Relaxed structures: Na2LiSb

In Na2LiSb, every Sb atom was replaced by P, As or Bi. Each began in the structure of Na2LiSb, and the atoms and the lattice relaxed within its symmetry.

Na2LiSb (P63/mmc), relaxed in vdW-DF3-opt1 (Quantum ESPRESSO):
{"group": "P6_3/mmc", "cell": {"a": 4.94, "c": 9.542}, "sites": [["Li", "2b", 0, 0, 0.25], ["Na", "4f", "1/3", "2/3", 0.5859], ["Sb", "2c", "1/3", "2/3", 0.25]]}

Na2LiSb (P63/mmc), relaxed in HSE06 (VASP):
{"group": "P6_3/mmc", "cell": {"a": 4.967, "c": 9.638}, "sites": [["Li", "2b", 0, 0, 0.25], ["Na", "4f", "1/3", "2/3", 0.5863], ["Sb", "2c", "1/3", "2/3", 0.25]]}

Na2LiP (P63/mmc), relaxed in vdW-DF3-opt1 (Quantum ESPRESSO):
{"group": "P6_3/mmc", "cell": {"a": 4.53, "c": 8.905}, "sites": [["Li", "2b", 0, 0, 0.25], ["Na", "4f", "1/3", "2/3", 0.5857], ["P", "2c", "1/3", "2/3", 0.25]]}

Na2LiP (P63/mmc), relaxed in r2SCAN (VASP):
{"group": "P6_3/mmc", "cell": {"a": 4.535, "c": 8.924}, "sites": [["Li", "2b", 0, 0, 0.25], ["Na", "4f", "1/3", "2/3", 0.5865], ["P", "2c", "1/3", "2/3", 0.25]]}

Na2LiP (P63/mmc), relaxed in HSE06 (VASP):
{"group": "P6_3/mmc", "cell": {"a": 4.538, "c": 8.958}, "sites": [["Li", "2b", 0, 0, 0.25], ["Na", "4f", "1/3", "2/3", 0.5863], ["P", "2c", "1/3", "2/3", 0.25]]}

Na2LiAs (P63/mmc), relaxed in vdW-DF3-opt1 (Quantum ESPRESSO):
{"group": "P6_3/mmc", "cell": {"a": 4.639, "c": 9.078}, "sites": [["As", "2c", "1/3", "2/3", 0.25], ["Li", "2b", 0, 0, 0.25], ["Na", "4f", "1/3", "2/3", 0.5855]]}

Na2LiAs (P63/mmc), relaxed in r2SCAN (VASP):
{"group": "P6_3/mmc", "cell": {"a": 4.666, "c": 9.105}, "sites": [["As", "2c", "1/3", "2/3", 0.25], ["Li", "2b", 0, 0, 0.25], ["Na", "4f", "1/3", "2/3", 0.586]]}

Na2LiAs (P63/mmc), relaxed in HSE06 (VASP):
{"group": "P6_3/mmc", "cell": {"a": 4.66, "c": 9.165}, "sites": [["As", "2c", "1/3", "2/3", 0.25], ["Li", "2b", 0, 0, 0.25], ["Na", "4f", "1/3", "2/3", 0.5861]]}

Na2LiBi (P63/mmc), relaxed in vdW-DF3-opt1 (Quantum ESPRESSO):
{"group": "P6_3/mmc", "cell": {"a": 5.041, "c": 9.712}, "sites": [["Bi", "2c", "1/3", "2/3", 0.25], ["Li", "2b", 0, 0, 0.25], ["Na", "4f", "1/3", "2/3", 0.5858]]}

Na2LiBi (P63/mmc), relaxed in r2SCAN (VASP):
{"group": "P6_3/mmc", "cell": {"a": 5.066, "c": 9.76}, "sites": [["Bi", "2c", "1/3", "2/3", 0.25], ["Li", "2b", 0, 0, 0.25], ["Na", "4f", "1/3", "2/3", 0.5865]]}

Na2LiBi (P63/mmc), relaxed in HSE06 (VASP):
{"group": "P6_3/mmc", "cell": {"a": 5.068, "c": 9.785}, "sites": [["Bi", "2c", "1/3", "2/3", 0.25], ["Li", "2b", 0, 0, 0.25], ["Na", "4f", "1/3", "2/3", 0.5864]]}

Na2LiBi (P63/mmc), held on the lattice of Na2LiSb, relaxed in PBEsol (VASP):
{"group": "P6_3/mmc", "cell": {"a": 4.952, "c": 9.591}, "sites": [["Bi", "2c", "1/3", "2/3", 0.25], ["Li", "2b", 0, 0, 0.25], ["Na", "4f", "1/3", "2/3", 0.5852]]}

Na2LiBi (P63/mmc), held on the lattice of Na2LiSb, relaxed in vdW-DF3-opt1 (Quantum ESPRESSO):
{"group": "P6_3/mmc", "cell": {"a": 4.939, "c": 9.542}, "sites": [["Bi", "2c", "1/3", "2/3", 0.25], ["Li", "2b", 0, 0, 0.25], ["Na", "4f", "1/3", "2/3", 0.5852]]}

Na2LiBi (P63/mmc), held on the lattice of Na2LiSb, relaxed in r2SCAN (VASP):
{"group": "P6_3/mmc", "cell": {"a": 4.974, "c": 9.605}, "sites": [["Bi", "2c", "1/3", "2/3", 0.25], ["Li", "2b", 0, 0, 0.25], ["Na", "4f", "1/3", "2/3", 0.5859]]}

Na2LiBi (P63/mmc), held on the lattice of Na2LiSb, relaxed in HSE06 (VASP):
{"group": "P6_3/mmc", "cell": {"a": 4.967, "c": 9.64}, "sites": [["Bi", "2c", "1/3", "2/3", 0.25], ["Li", "2b", 0, 0, 0.25], ["Na", "4f", "1/3", "2/3", 0.5856]]}
